Relaxed crystal structures

ZrCu2Cd (Fm-3m), relaxed in r2SCAN:
{"group": "Fm-3m", "cell": {"a": 6.351}, "sites": [["Zr", "4a", 0, 0, 0], ["Cu", "8c", 0.25, 0.25, 0.25], ["Cd", "4b", 0.5, 0.5, 0.5]]}

NiCuAl2 (Fm-3m), relaxed in r2SCAN:
{"group": "Fm-3m", "cell": {"a": 5.809}, "sites": [["Cu", "4a", 0, 0, 0], ["Al", "8c", 0.25, 0.25, 0.25], ["Ni", "4b", 0.5, 0.5, 0.5]]}

CoCuAl2 (Fm-3m), relaxed in r2SCAN:
{"group": "Fm-3m", "cell": {"a": 5.797}, "sites": [["Cu", "4a", 0, 0, 0], ["Al", "8c", 0.25, 0.25, 0.25], ["Co", "4b", 0.5, 0.5, 0.5]]}

Pd2CuGa (Fm-3m), relaxed in r2SCAN:
{"group": "Fm-3m", "cell": {"a": 6.029}, "sites": [["Cu", "4a", 0, 0, 0], ["Pd", "8c", 0.25, 0.25, 0.25], ["Ga", "4b", 0.5, 0.5, 0.5]]}

Rh2CuSi (Fm-3m), relaxed in r2SCAN:
{"group": "Fm-3m", "cell": {"a": 5.839}, "sites": [["Cu", "4a", 0, 0, 0], ["Rh", "8c", 0.25, 0.25, 0.25], ["Si", "4b", 0.5, 0.5, 0.5]]}

Pt2CuSi (Fm-3m), relaxed in r2SCAN:
{"group": "Fm-3m", "cell": {"a": 5.998}, "sites": [["Cu", "4a", 0, 0, 0], ["Pt", "8c", 0.25, 0.25, 0.25], ["Si", "4b", 0.5, 0.5, 0.5]]}

Ni2CuSn (Fm-3m), relaxed in r2SCAN:
{"group": "Fm-3m", "cell": {"a": 5.916}, "sites": [["Cu", "4a", 0, 0, 0], ["Ni", "8c", 0.25, 0.25, 0.25], ["Sn", "4b", 0.5, 0.5, 0.5]]}
